Relaxed structures: P4/nmm ZrSiS(001) on Pmc21 AlGaN2(010) [wurtzite (10-10)]

6 cells of ZrSiS(001) on 5 of AlGaN2(010), with [110] along [001]; the film is strained by +4.5% and +1.5% in the plane and −1.8% along its normal. The learned potential PET-MAD placed the film on the substrate, for up to three pairs of terminations. DFT then relaxed up to 6 Å on each side of the interface, with the rest of the substrate held and the rest of the film rigid, and the same atoms of each slab alone.

The interface (40 Al, 40 Ga, 80 N, 24 S, 24 Si and 24 Zr atoms), relaxed in r2SCAN+rVV10:
232
Lattice="0 5.0877 0 -15.7073 0 0 0 0 50.4" pbc="T T F"
N -12.566 1.965 7.313
N -9.424 1.965 7.313
N -6.283 1.965 7.313
N -3.141 1.965 7.313
N 0 1.965 7.313
Ga -12.566 0.17 7.527
Ga -9.425 0.17 7.527
Ga -6.283 0.17 7.527
Ga -3.142 0.17 7.527
Ga 0 0.17 7.527
Al -14.135 2.531 8.076
Al -10.994 2.531 8.076
Al -7.853 2.531 8.076
Al -4.711 2.531 8.076
Al -1.57 2.531 8.076
N -14.136 4.422 8.182
N -10.995 4.422 8.182
N -7.853 4.422 8.182
N -4.712 4.422 8.182
N -1.57 4.422 8.182
N -14.137 1.895 9.918
N -10.995 1.895 9.918
N -7.854 1.895 9.918
N -4.713 1.895 9.918
N -1.571 1.895 9.918
Al -14.136 0.012 10.002
Al -10.995 0.012 10.002
Al -7.854 0.012 10.002
Al -4.712 0.012 10.002
Al -1.571 0.012 10.002
Ga -12.566 2.53 10.845
Ga -9.425 2.53 10.845
Ga -6.283 2.53 10.845
Ga -3.142 2.53 10.845
Ga -0.001 2.53 10.845
N -12.566 4.499 10.827
N -9.425 4.499 10.827
N -6.283 4.499 10.827
N -3.142 4.499 10.827
N 0 4.499 10.827
Ga -12.566 0.002 12.685
Ga -9.424 0.002 12.685
Ga -6.283 0.002 12.685
Ga -3.142 0.002 12.685
Ga 0 0.002 12.685
N -12.566 1.963 12.714
N -9.424 1.963 12.714
N -6.283 1.963 12.714
N -3.142 1.963 12.714
N 0 1.963 12.714
Al -14.137 2.544 13.586
Al -10.995 2.544 13.586
Al -7.854 2.544 13.586
Al -4.712 2.544 13.586
Al -1.571 2.544 13.586
N -14.137 4.433 13.623
N -10.995 4.433 13.623
N -7.854 4.433 13.623
N -4.712 4.433 13.623
N -1.571 4.433 13.623
Al -14.137 0 15.388
Al -10.995 0 15.388
Al -7.854 0 15.388
Al -4.712 0 15.388
Al -1.571 0 15.388
N -14.137 1.889 15.351
N -10.995 1.889 15.351
N -7.854 1.889 15.351
N -4.712 1.889 15.351
N -1.571 1.889 15.351
Ga -12.566 2.546 16.29
Ga -9.424 2.546 16.29
Ga -6.283 2.546 16.29
Ga -3.142 2.546 16.29
Ga 0 2.546 16.29
N -12.566 4.507 16.261
N -9.424 4.507 16.261
N -6.283 4.507 16.261
N -3.142 4.507 16.261
N 0 4.507 16.261
Ga -12.566 0.002 18.12
Ga -9.424 0.002 18.12
Ga -6.283 0.002 18.12
Ga -3.142 0.002 18.12
Ga 0 0.002 18.12
N -12.566 1.963 18.149
N -9.424 1.963 18.149
N -6.283 1.963 18.149
N -3.142 1.963 18.149
N 0 1.963 18.149
Al -14.137 2.544 19.021
Al -10.995 2.544 19.021
Al -7.854 2.544 19.021
Al -4.712 2.544 19.021
Al -1.571 2.544 19.021
N -14.137 4.433 19.058
N -10.995 4.433 19.058
N -7.854 4.433 19.058
N -4.712 4.433 19.058
N -1.571 4.433 19.058
Al -14.137 0 20.824
Al -10.995 0 20.824
Al -7.854 0 20.824
Al -4.712 0 20.824
Al -1.571 0 20.824
N -14.137 1.889 20.786
N -10.995 1.889 20.786
N -7.854 1.889 20.786
N -4.712 1.889 20.786
N -1.571 1.889 20.786
Ga -12.566 2.546 21.725
Ga -9.424 2.546 21.725
Ga -6.283 2.546 21.725
Ga -3.142 2.546 21.725
Ga 0 2.546 21.725
N -12.566 4.507 21.696
N -9.424 4.507 21.696
N -6.283 4.507 21.696
N -3.142 4.507 21.696
N 0 4.507 21.696
Ga -9.409 0.005 23.548
Ga -6.283 0.006 23.547
Ga -3.157 0.005 23.549
N -15.705 1.961 23.595
N -12.568 1.961 23.595
N -9.411 1.956 23.551
N -6.283 1.96 23.556
N -3.155 1.956 23.551
Ga -15.702 5.079 23.586
Ga -12.571 5.078 23.586
Al -10.966 2.544 24.422
Al -7.855 2.546 24.412
Al -4.711 2.546 24.412
Al -1.599 2.544 24.422
Al -14.136 2.541 24.49
N -10.955 4.43 24.484
N -7.842 4.431 24.503
N -4.724 4.431 24.503
N -1.611 4.43 24.484
N -14.136 4.439 24.556
N -7.824 1.871 26.145
N -4.742 1.871 26.145
N -10.925 1.871 26.158
N -1.64 1.871 26.158
Al -7.769 0.005 26.276
Al -4.797 0.005 26.276
Al -1.582 -0.001 26.262
N -14.136 1.882 26.32
Al -10.984 5.087 26.262
Al -14.136 5.058 26.424
Ga -12.474 2.611 27.024
Ga -6.283 2.609 26.99
Ga -0.092 2.611 27.024
N -12.47 4.49 27.125
N -9.35 4.479 27.144
N -3.216 4.479 27.144
N -0.096 4.491 27.125
Ga -9.364 2.409 27.206
Ga -3.202 2.409 27.206
N -6.283 4.514 27.258
S -9.157 4.669 28.894
S -3.408 4.669 28.894
S -11.706 2.089 29.215
S -6.283 2.059 29.184
S -0.859 2.089 29.215
S -14.136 4.654 29.426
Zr -6.283 4.621 29.819
Zr -8.998 2.106 29.99
Zr -3.567 2.106 29.99
Zr -11.652 4.641 30.004
Zr -0.913 4.641 30.004
Zr -14.136 2.095 30.183
Si -10.221 0.811 32.132
Si -7.588 0.804 32.077
Si -4.977 0.804 32.077
Si -2.344 0.811 32.132
Si -10.215 3.391 32.137
Si -7.598 3.39 32.084
Si -4.967 3.39 32.084
Si -2.35 3.391 32.137
Si -15.468 0.826 32.22
Si -12.804 0.826 32.22
Si -15.459 3.378 32.221
Si -12.814 3.378 32.221
Zr -11.518 2.104 34.311
Zr -6.282 2.104 34.311
Zr -1.047 2.104 34.311
Zr -14.136 4.648 34.311
Zr -8.9 4.648 34.311
Zr -3.664 4.648 34.311
S -14.137 2.103 35.157
S -8.901 2.103 35.157
S -3.666 2.103 35.157
S -11.519 4.647 35.157
S -6.283 4.647 35.157
S -1.048 4.647 35.157
S -11.519 2.103 37.105
S -6.284 2.103 37.105
S -1.048 2.103 37.105
S -14.137 4.647 37.105
S -8.902 4.647 37.105
S -3.666 4.647 37.105
Zr -14.136 2.103 37.951
Zr -8.9 2.103 37.951
Zr -3.664 2.103 37.951
Zr -11.518 4.646 37.951
Zr -6.282 4.646 37.951
Zr -1.046 4.646 37.951
Si -15.448 0.832 40.09
Si -12.827 0.83 40.091
Si -10.213 0.832 40.09
Si -7.591 0.83 40.091
Si -4.977 0.832 40.09
Si -2.355 0.83 40.091
Si -15.445 3.374 40.091
Si -12.83 3.376 40.09
Si -10.209 3.374 40.091
Si -7.595 3.376 40.09
Si -4.973 3.374 40.091
Si -2.359 3.376 40.09
Zr -11.52 2.104 42.229
Zr -6.284 2.104 42.229
Zr -1.048 2.104 42.229
Zr -14.138 4.648 42.229
Zr -8.902 4.648 42.229
Zr -3.666 4.648 42.229
S -14.139 2.104 43.13
S -8.904 2.104 43.13
S -3.668 2.104 43.13
S -11.521 4.648 43.13
S -6.286 4.648 43.13
S -1.05 4.648 43.13

The strained slab of P4/nmm ZrSiS(001) alone (24 S, 24 Si and 24 Zr atoms), relaxed in r2SCAN+rVV10:
72
Lattice="0 5.0877 0 -15.7073 0 0 0 0 28" pbc="T T F"
S -11.517 2.114 6.945
S -6.281 2.114 6.945
S -1.045 2.114 6.945
S -14.135 4.657 6.945
S -8.899 4.657 6.945
S -3.663 4.657 6.945
Zr -14.134 2.113 7.879
Zr -8.899 2.113 7.879
Zr -3.663 2.114 7.879
Zr -11.516 4.657 7.879
Zr -6.281 4.657 7.879
Zr -1.045 4.657 7.879
Si -15.443 0.841 10.018
Si -12.825 0.841 10.018
Si -10.207 0.841 10.018
Si -7.59 0.841 10.018
Si -4.971 0.841 10.018
Si -2.354 0.841 10.018
Si -15.443 3.385 10.018
Si -12.825 3.385 10.018
Si -10.208 3.385 10.018
Si -7.589 3.385 10.018
Si -4.972 3.385 10.018
Si -2.354 3.385 10.018
Zr -11.516 2.113 12.186
Zr -6.28 2.113 12.186
Zr -1.045 2.113 12.186
Zr -14.134 4.657 12.186
Zr -8.898 4.657 12.186
Zr -3.663 4.657 12.186
S -14.135 2.112 13.033
S -8.899 2.112 13.033
S -3.664 2.112 13.033
S -11.517 4.656 13.033
S -6.282 4.656 13.033
S -1.046 4.656 13.033
S -11.518 2.112 14.981
S -6.282 2.112 14.981
S -1.046 2.112 14.981
S -14.135 4.656 14.981
S -8.9 4.656 14.981
S -3.664 4.656 14.981
Zr -14.134 2.111 15.826
Zr -8.898 2.111 15.826
Zr -3.662 2.111 15.826
Zr -11.516 4.655 15.826
Zr -6.28 4.655 15.826
Zr -1.045 4.655 15.826
Si -15.446 0.841 17.966
Si -12.825 0.839 17.966
Si -10.211 0.841 17.966
Si -7.589 0.839 17.966
Si -4.975 0.841 17.966
Si -2.353 0.839 17.966
Si -15.443 3.383 17.966
Si -12.829 3.385 17.966
Si -10.207 3.383 17.966
Si -7.593 3.385 17.966
Si -4.971 3.383 17.966
Si -2.357 3.385 17.966
Zr -11.518 2.113 20.105
Zr -6.282 2.113 20.105
Zr -1.046 2.113 20.105
Zr -14.136 4.657 20.105
Zr -8.9 4.657 20.105
Zr -3.664 4.657 20.105
S -14.137 2.113 21.006
S -8.902 2.113 21.006
S -3.666 2.113 21.006
S -11.52 4.657 21.006
S -6.284 4.657 21.006
S -1.048 4.657 21.006
